Relaxed point defects in ScTi4N4 (P2/c)

Each is one defect in a periodic cell, named by the atoms that it adds and removes. Nearby atoms may have rearranged, and its site needn't be the most stable one. Unless it was free, the lattice is the bulk crystal's, which may come from another functional.

Cu in place of one Sc atom (CuN32Sc7Ti32), relaxed in r2SCAN:
72
Lattice="12.5146 0 -0.1015 13.2938 6.041 -5.3021 -26.5876 0 10.6042" pbc="T T T"
Sc 19.365 5.266 -4.078
N 8.045 3.786 -2.895
Ti 14.063 5.232 -2.911
N 17.752 5.297 -2.522
Ti 11.615 3.721 -2.354
N 15.248 3.784 -1.961
Ti 9.098 2.328 -1.936
Ti 9.017 5.23 -1.795
N 12.709 2.265 -1.402
Sc 6.452 3.772 -1.351
N 12.709 5.303 -1.402
Ti 3.887 5.23 -0.907
Ti 3.806 2.328 -0.766
N 10.171 3.784 -0.843
N 7.65 2.248 -0.276
Ti 1.29 3.721 -0.348
N 7.666 5.297 -0.281
Ti 1.152 0.809 -0.211
Ti 11.355 5.232 0.108
N 4.854 0.732 0.175
Ti 11.223 2.314 0.245
N 4.859 3.786 0.193
N 2.346 2.248 0.734
Ti 8.718 3.707 0.657
Ti 8.635 0.82 0.823
N -0.194 0.737 1.302
Sc 6.059 2.286 1.287
N -0.194 3.777 1.302
Sc 6.053 5.266 1.274
Ti 3.486 0.781 1.672
Ti 3.426 3.69 1.847
N -2.733 2.265 1.873
Ti 0.896 2.32 2.251
N -5.239 0.751 2.427
N -5.211 3.786 2.406
Ti 0.766 5.231 2.394
N 4.395 5.333 2.746
Ti -1.552 0.808 2.809
N 4.409 2.201 2.754
Ti -1.68 3.723 2.95
N 1.96 3.786 3.33
Ti -4.205 2.336 3.38
Ti -4.309 5.198 3.513
N -0.584 2.263 3.9
N -0.584 5.298 3.9
Sc -6.842 0.802 3.951
Cu -6.842 3.963 3.951
Ti -9.375 5.198 4.39
Ti -9.478 2.336 4.523
N -3.128 3.786 4.471
N -5.578 2.201 5.047
Ti -12.003 3.723 4.952
Ti -12.131 0.808 5.094
N -5.564 5.333 5.055
Ti -1.935 5.231 5.407
N -8.444 0.751 5.475
N -8.473 3.786 5.496
Ti -2.065 2.32 5.55
N -10.951 2.265 6.029
Ti -4.595 3.69 5.954
Ti -4.655 0.781 6.129
Sc -7.227 2.286 6.514
N -13.489 0.737 6.6
N -13.489 3.777 6.601
Ti -9.804 0.82 6.978
Ti -9.887 3.707 7.144
N -16.029 2.248 7.168
Ti -12.392 2.314 7.555
N -18.538 0.732 7.728
Ti -14.836 0.809 8.113
N -8.819 2.248 8.077
Sc -20.136 0.747 9.253

Cu in place of one Ti atom (CuN32Sc8Ti31), relaxed in r2SCAN:
72
Lattice="12.5146 0 -0.1015 13.2938 6.041 -5.3021 -26.5876 0 10.6042" pbc="T T T"
Sc 19.354 5.292 -4.052
N 8.05 3.8 -2.881
Ti 14.048 5.219 -2.901
N 17.757 5.313 -2.513
Ti 11.613 3.675 -2.381
N 15.248 3.782 -1.971
Ti 9.101 2.331 -1.932
Ti 9.026 5.245 -1.801
N 12.675 5.279 -1.461
N 12.706 2.247 -1.403
Sc 6.462 3.78 -1.346
Ti 3.899 5.223 -0.904
Ti 3.799 2.332 -0.773
N 10.18 3.81 -0.845
Ti 1.278 3.71 -0.368
N 7.657 2.263 -0.28
N 7.677 5.307 -0.285
Ti 1.149 0.812 -0.201
Ti 11.404 5.279 0.075
N 4.84 0.755 0.186
Ti 11.222 2.333 0.245
N 4.855 3.798 0.188
N 2.332 2.26 0.744
Ti 8.716 3.727 0.661
Ti 8.639 0.815 0.805
N -0.191 0.741 1.324
Sc 6.062 2.279 1.25
N -0.188 3.806 1.286
Sc 6.061 5.293 1.254
Ti 3.482 0.824 1.699
Ti 3.401 3.721 1.835
N -2.732 2.268 1.862
Ti 0.861 2.345 2.274
N -5.231 0.756 2.42
N -5.255 3.798 2.42
Ti 0.749 5.264 2.392
Ti -1.526 0.84 2.84
N 4.457 2.266 2.778
N 4.447 5.307 2.788
Ti -1.703 3.784 2.907
N 1.939 3.79 3.34
Ti -4.192 2.344 3.366
Ti -4.277 5.246 3.51
N -0.626 2.333 3.838
N -0.591 5.301 3.908
Sc -6.845 0.774 3.952
Sc -6.851 3.782 3.953
Ti -9.428 5.246 4.403
N -3.123 3.784 4.456
Ti -9.524 2.338 4.567
N -5.639 2.263 5.02
Ti -12.035 3.686 4.951
N -5.628 5.305 5.019
Cu -11.649 0.301 5.262
Ti -1.944 5.231 5.407
N -8.452 0.758 5.491
Ti -2.036 2.296 5.526
N -8.439 3.798 5.484
N -10.945 2.286 6.044
Ti -4.58 3.722 5.973
Ti -4.664 0.819 6.109
N -13.517 0.753 6.624
Sc -7.23 2.284 6.554
N -13.486 3.768 6.586
Ti -9.794 0.832 7.013
N -16.028 2.242 7.146
Ti -9.864 3.745 7.155
Ti -12.38 2.304 7.51
N -18.535 0.753 7.72
Ti -14.87 0.811 8.14
N -8.816 2.269 8.091
Sc -20.136 0.77 9.259

Cu in place of one N atom (CuN31Sc8Ti32), relaxed in r2SCAN:
72
Lattice="12.5146 0 -0.1015 13.2938 6.041 -5.3021 -26.5876 0 10.6042" pbc="T T T"
Sc 19.356 5.274 -4.053
N 8.029 3.775 -2.89
Ti 14.078 5.235 -2.931
N 17.756 5.295 -2.524
Ti 11.609 3.72 -2.347
N 15.277 3.789 -2.002
Ti 9.088 2.321 -1.947
Ti 8.99 5.229 -1.821
N 12.704 2.258 -1.423
Sc 6.455 3.763 -1.351
N 12.713 5.305 -1.436
N 10.152 3.785 -0.87
Ti 3.892 5.226 -0.905
Ti 3.817 2.318 -0.782
Ti 1.365 3.709 -0.444
N 7.647 2.25 -0.282
N 7.656 5.288 -0.289
Ti 1.153 0.83 -0.185
Ti 11.215 5.416 -0.085
N 4.853 0.742 0.185
Ti 11.146 2.197 0.156
N 4.857 3.783 0.176
N 2.355 2.255 0.733
Ti 8.73 3.705 0.66
Ti 8.621 0.801 0.804
Sc 6.062 2.271 1.249
Sc 6.062 5.271 1.249
N -0.195 0.743 1.3
Cu -0.195 3.926 1.3
Ti 3.504 0.801 1.695
Ti 3.394 3.705 1.839
N -2.745 2.255 1.867
Ti 0.979 2.197 2.343
N -5.243 0.742 2.415
N -5.246 3.783 2.425
Ti 0.91 5.416 2.583
Ti -1.542 0.83 2.786
N 4.478 2.25 2.781
N 4.469 5.288 2.788
Ti -1.755 3.709 3.044
Ti -4.207 2.318 3.382
N 1.973 3.785 3.369
Ti -4.281 5.226 3.506
N -0.58 2.258 3.922
N -0.588 5.305 3.935
Sc -6.844 0.754 3.951
Sc -6.844 3.763 3.951
Ti -9.38 5.229 4.421
Ti -9.478 2.321 4.548
N -3.152 3.789 4.501
Ti -11.999 3.72 4.948
N -5.643 2.243 5.019
N -5.632 5.295 5.023
Ti -12.135 0.78 5.117
Ti -1.953 5.235 5.43
N -8.448 0.729 5.481
N -8.419 3.775 5.491
Ti -2.072 2.339 5.563
N -10.937 2.246 6.04
Ti -4.596 3.705 5.975
Ti -4.665 0.795 6.103
N -13.489 0.774 6.602
Sc -7.231 2.256 6.552
N -13.489 3.786 6.602
Ti -9.797 0.795 7
Ti -9.867 3.705 7.128
N -16.04 2.246 7.165
Ti -12.391 2.339 7.54
N -18.529 0.729 7.723
Ti -14.842 0.78 8.087
N -8.82 2.243 8.084
Sc -20.134 0.754 9.253
